Relaxed structures: Fm-3m K2SiF6(110) on Pnma YF3(010)

2 cells of K2SiF6(110) on 3 of YF3(010), with [001] along [101]; the film is strained by −1.3% and −4.9% in the plane and +3.2% along its normal. The learned potential PET-MAD placed the film on the substrate, for up to three pairs of terminations. DFT then relaxed up to 6 Å on each side of the interface, with the rest of the substrate held and the rest of the film rigid, and the same atoms of each slab alone.

The interface (192 F, 28 K, 14 Si and 36 Y atoms), relaxed in r2SCAN+rVV10:
270
Lattice="4.3396 6.3697 0 -8.6792 6.3697 0 0 0 53.76" pbc="T T F"
F -0.599 1.006 6.503
F -1.571 4.191 6.503
F 2.769 4.191 6.503
F -4.939 7.376 6.503
F -0.599 7.376 6.503
F -1.571 10.561 6.503
F -3.891 3.318 7.727
F 0.448 3.318 7.727
F -6.954 6.501 7.727
F -2.614 6.501 7.727
F 1.725 6.501 7.727
F -3.891 9.688 7.727
Y -1.828 2.375 7.771
Y -4.68 5.559 7.77
Y -0.341 5.559 7.77
Y -6.168 8.745 7.771
Y -1.828 8.745 7.771
Y -4.68 11.929 7.77
F -0.55 1.052 9.087
F -1.62 4.237 9.089
F 2.72 4.237 9.089
F -4.889 7.422 9.087
F -0.55 7.422 9.087
F -1.62 10.607 9.089
F -2.689 2.14 9.922
F -3.819 5.327 9.922
F 0.52 5.327 9.922
F -7.028 8.51 9.922
F -2.689 8.51 9.922
F -3.819 11.697 9.922
Y 0.273 0.836 11.214
F -0.369 3.051 11.223
Y -2.446 4.021 11.214
Y 1.893 4.021 11.214
F -6.138 6.234 11.223
F -1.799 6.234 11.223
F 2.541 6.234 11.223
Y -4.067 7.206 11.214
Y 0.272 7.206 11.214
F -4.709 9.421 11.223
F -0.369 9.421 11.223
Y -2.447 10.391 11.214
F -2.68 2.127 12.502
F -3.829 5.311 12.502
F 0.511 5.311 12.502
F -7.02 8.496 12.502
F -2.68 8.496 12.502
F -3.829 11.681 12.502
F -0.511 1.058 13.365
F -1.659 4.243 13.365
F 2.68 4.243 13.365
F -4.85 7.428 13.365
F -0.511 7.428 13.365
F -1.659 10.613 13.365
Y -1.898 2.351 14.642
F -3.97 3.319 14.642
F 0.369 3.319 14.642
Y -4.611 5.535 14.642
Y -0.272 5.535 14.642
F -6.879 6.504 14.642
F -2.539 6.504 14.642
F 1.801 6.504 14.642
Y -6.238 8.72 14.642
Y -1.898 8.72 14.642
F -3.97 9.689 14.642
Y -4.611 11.905 14.642
F -0.511 1.058 15.92
F -1.659 4.243 15.92
F 2.68 4.243 15.92
F -4.85 7.428 15.92
F -0.511 7.428 15.92
F -1.659 10.613 15.92
F -2.68 2.127 16.782
F -3.829 5.311 16.782
F 0.511 5.311 16.782
F -7.02 8.496 16.782
F -2.68 8.496 16.782
F -3.829 11.681 16.782
Y 0.272 0.834 18.06
F -0.369 3.051 18.06
Y -2.441 4.019 18.06
Y 1.898 4.019 18.06
F -6.14 6.235 18.06
F -1.801 6.235 18.06
F 2.539 6.235 18.06
Y -4.068 7.204 18.06
Y 0.272 7.204 18.06
F -4.709 9.42 18.06
F -0.369 9.42 18.06
Y -2.441 10.389 18.06
F -2.68 2.127 19.337
F -3.829 5.311 19.337
F 0.511 5.311 19.337
F -7.02 8.496 19.337
F -2.68 8.496 19.337
F -3.829 11.681 19.337
F -0.511 1.058 20.2
F -1.659 4.243 20.2
F 2.68 4.243 20.2
F -4.85 7.428 20.2
F -0.511 7.428 20.2
F -1.659 10.613 20.2
F -3.955 3.326 21.426
Y -1.878 2.364 21.464
F 0.386 3.316 21.503
Y -4.6 5.501 21.476
Y -0.248 5.576 21.461
F -6.898 6.492 21.464
F -2.536 6.535 21.499
F 1.808 6.507 21.495
Y -6.239 8.698 21.492
Y -1.9 8.743 21.502
F -3.999 9.684 21.486
Y -4.622 11.889 21.485
F -1.625 4.309 22.657
F -0.467 7.499 22.746
F -0.525 1.013 22.761
F 2.625 4.219 22.812
F -4.87 7.334 22.752
F -1.619 10.594 22.806
F -2.696 2.31 23.579
F -3.713 5.262 23.64
F -2.846 8.558 23.607
F -3.789 11.651 23.627
F 0.419 5.357 23.688
F -6.942 8.359 23.672
F -0.317 2.886 24.617
Y -2.03 4.293 24.842
Y -4.056 7.097 24.845
Y 0.244 0.749 24.913
Y 1.716 3.951 24.941
F 2.434 6.29 24.858
F -1.679 6.58 24.863
Y 0.422 7.433 24.906
F -0.645 9.331 25.061
F -4.905 9.418 25.051
Y -2.602 10.278 25.053
F -6.03 6.099 25.16
F -2.589 2.615 26.061
F -0.221 4.838 26.091
F -3.881 11.725 26.152
F -3.38 5.415 26.26
F -3.081 8.343 26.266
F -7.199 8.445 26.296
F 2.382 4.827 26.983
F 1.017 6.834 27.136
F 3.375 7.073 27.325
F -2.371 10.374 27.47
F -0.61 8.801 27.771
Si 2.219 6.126 28.125
K -1.367 6.308 28.155
K -4.953 9.325 28.258
K -2.674 3.311 28.537
K -7.206 6.436 28.472
F -4.891 4.64 28.809
Si -1.577 9.676 28.816
F 1.036 5.23 28.874
F -2.674 8.381 28.889
F 3.427 5.408 29.06
F 2.054 7.322 29.308
F -2.641 10.518 29.839
F 1.547 2.347 30.143
F -0.749 9.039 30.135
F -5.194 7.324 30.209
F -0.846 4.09 30.347
F -2.735 5.551 30.332
F -5.171 9.438 31.333
K 1.567 4.933 31.402
F -7.158 6.707 31.438
Si -6.162 8.075 31.381
K -0.821 1.658 31.507
Si -1.764 4.866 31.538
F -0.762 6.216 31.495
K -2.797 8.091 31.536
F -2.772 3.508 31.603
K -5.083 4.902 31.58
F 1.554 2.447 32.561
F -5.202 7.415 32.621
F -0.79 4.184 32.745
F -2.717 5.608 32.735
F 3.504 5.783 33.187
F 1.58 7.165 33.189
F -0.836 8.968 33.187
F -2.759 10.35 33.189
F -0.827 1.494 34.397
K -2.826 3.316 34.398
F -5.166 4.679 34.397
F 1.574 5.084 34.399
K -0.766 6.444 34.397
K -7.166 6.501 34.398
Si 2.543 6.474 34.398
F -2.766 8.268 34.399
K -5.106 9.629 34.397
Si -1.796 9.659 34.398
F 3.507 5.783 35.606
F 1.584 7.163 35.611
F -0.833 8.968 35.606
F -2.756 10.348 35.611
F 1.58 2.387 36.072
F -0.836 4.191 36.07
F -2.759 5.572 36.072
F -5.176 7.376 36.07
K -0.766 1.667 37.28
F -2.766 3.491 37.282
K -5.106 4.852 37.28
Si -1.796 4.882 37.281
K 1.514 4.908 37.282
F -0.827 6.271 37.28
F -7.106 6.676 37.282
Si -6.136 8.066 37.281
K -2.826 8.093 37.282
F -5.166 9.456 37.28
F 1.584 2.386 38.494
F -0.833 4.191 38.49
F -2.756 5.571 38.494
F -5.172 7.376 38.49
F 3.504 5.783 38.953
F 1.58 7.165 38.955
F -0.836 8.968 38.953
F -2.759 10.35 38.955
F -0.827 1.494 40.163
K -2.826 3.316 40.165
F -5.166 4.679 40.163
F 1.574 5.084 40.165
K -0.766 6.444 40.163
K -7.166 6.501 40.165
Si 2.543 6.474 40.164
F -2.766 8.268 40.165
K -5.106 9.629 40.163
Si -1.796 9.659 40.164
F 3.507 5.783 41.373
F 1.584 7.163 41.377
F -0.833 8.968 41.373
F -2.756 10.348 41.377
F 1.567 2.39 41.922
F -0.826 4.188 41.919
F -2.772 5.575 41.922
F -5.165 7.373 41.919
K -0.792 1.636 43.095
F -2.77 3.503 43.122
K -5.132 4.821 43.095
Si -1.795 4.884 43.114
K 1.539 4.938 43.096
F -0.82 6.263 43.119
F -7.11 6.688 43.122
Si -6.135 8.069 43.114
K -2.801 8.123 43.096
F -5.16 9.448 43.119
F 1.578 2.385 44.332
F -0.827 4.196 44.328
F -2.761 5.57 44.332
F -5.167 7.38 44.328
F 3.496 5.774 44.8
F 1.585 7.171 44.802
F -0.844 8.959 44.8
F -2.755 10.356 44.802
F -0.793 1.479 45.993
K -2.834 3.246 45.958
F -5.133 4.664 45.993
F 1.539 5.101 46
K -7.173 6.431 45.958
K -0.76 6.514 45.968
Si 2.543 6.475 46.047
F -2.801 8.285 46
K -5.1 9.699 45.968
Si -1.796 9.66 46.047
F 3.529 5.758 47.183
F 1.56 7.196 47.185
F -0.81 8.943 47.183
F -2.78 10.381 47.185

The strained slab of Fm-3m K2SiF6(110) alone (84 F, 28 K and 14 Si atoms), relaxed in r2SCAN+rVV10:
126
Lattice="4.3396 6.3697 0 -8.6792 6.3697 0 0 0 33.6" pbc="T T F"
F 3.536 5.747 6.925
F 1.563 7.181 6.925
F -0.804 8.933 6.925
F -2.777 10.366 6.926
F -0.795 1.468 8.124
K -2.839 3.228 8.133
F -5.135 4.653 8.124
F 1.55 5.085 8.115
K -7.179 6.413 8.133
K -0.745 6.51 8.124
Si 2.547 6.461 8.06
F -2.79 8.27 8.114
Si -1.792 9.646 8.061
K -5.085 9.694 8.125
F 3.507 5.762 9.308
F 1.585 7.156 9.308
F -0.833 8.946 9.309
F -2.756 10.341 9.309
F 1.58 2.377 9.766
F -0.821 4.181 9.765
F -2.759 5.561 9.766
F -5.16 7.367 9.766
K -0.79 1.629 10.982
F -2.768 3.489 10.972
K -5.129 4.814 10.982
Si -1.791 4.869 10.977
K 1.547 4.923 10.983
F -0.814 6.249 10.977
F -7.107 6.675 10.971
Si -6.131 8.055 10.977
K -2.793 8.107 10.984
F -5.153 9.434 10.978
F 1.574 2.376 12.176
F -0.818 4.175 12.174
F -2.765 5.561 12.175
F -5.158 7.359 12.175
F 3.511 5.772 12.706
F 1.588 7.153 12.709
F -0.829 8.957 12.706
F -2.752 10.338 12.709
F -0.819 1.482 13.917
K -2.819 3.304 13.918
F -5.159 4.667 13.917
F 1.581 5.072 13.918
K -0.758 6.432 13.917
K -7.158 6.489 13.918
Si 2.551 6.462 13.918
F -2.759 8.257 13.918
K -5.098 9.617 13.917
Si -1.789 9.647 13.918
F 3.514 5.772 15.126
F 1.591 7.151 15.13
F -0.825 8.957 15.126
F -2.748 10.336 15.13
F 1.588 2.375 15.592
F -0.829 4.179 15.589
F -2.752 5.56 15.592
F -5.168 7.364 15.589
K -0.758 1.655 16.8
F -2.759 3.479 16.802
K -5.098 4.84 16.8
Si -1.789 4.87 16.801
K 1.521 4.897 16.801
F -0.819 6.259 16.8
F -7.098 6.664 16.802
Si -6.129 8.055 16.801
K -2.819 8.081 16.801
F -5.159 9.444 16.8
F 1.591 2.374 18.014
F -0.825 4.179 18.009
F -2.748 5.559 18.014
F -5.165 7.364 18.009
F 3.511 5.772 18.473
F 1.588 7.153 18.475
F -0.829 8.957 18.473
F -2.752 10.338 18.475
F -0.819 1.482 19.683
K -2.819 3.304 19.684
F -5.159 4.667 19.683
F 1.581 5.072 19.685
K -0.758 6.432 19.683
K -7.158 6.489 19.684
Si 2.551 6.462 19.684
F -2.759 8.257 19.685
K -5.098 9.617 19.683
Si -1.789 9.647 19.684
F 3.514 5.772 20.892
F 1.591 7.151 20.897
F -0.825 8.957 20.892
F -2.748 10.336 20.897
F 1.575 2.378 21.441
F -0.818 4.176 21.439
F -2.765 5.563 21.441
F -5.158 7.361 21.439
K -0.784 1.624 22.615
F -2.763 3.491 22.642
K -5.124 4.809 22.615
Si -1.788 4.872 22.634
K 1.546 4.926 22.616
F -0.813 6.251 22.639
F -7.103 6.676 22.642
Si -6.128 8.057 22.634
K -2.794 8.111 22.616
F -5.152 9.436 22.639
F -0.82 4.184 23.848
F -5.159 7.368 23.848
F 1.586 2.373 23.851
F -2.754 5.558 23.851
F 3.503 5.762 24.32
F 1.592 7.159 24.322
F -0.837 8.947 24.32
F -2.748 10.344 24.322
F -0.786 1.467 25.512
K -2.826 3.234 25.477
F -5.125 4.652 25.512
F 1.546 5.089 25.52
K -7.166 6.419 25.477
K -0.753 6.502 25.488
F -2.794 8.274 25.52
K -5.092 9.687 25.488
Si 2.551 6.463 25.567
Si -1.789 9.648 25.567
F 3.537 5.746 26.703
F 1.568 7.184 26.705
F -0.803 8.931 26.703
F -2.772 10.369 26.705
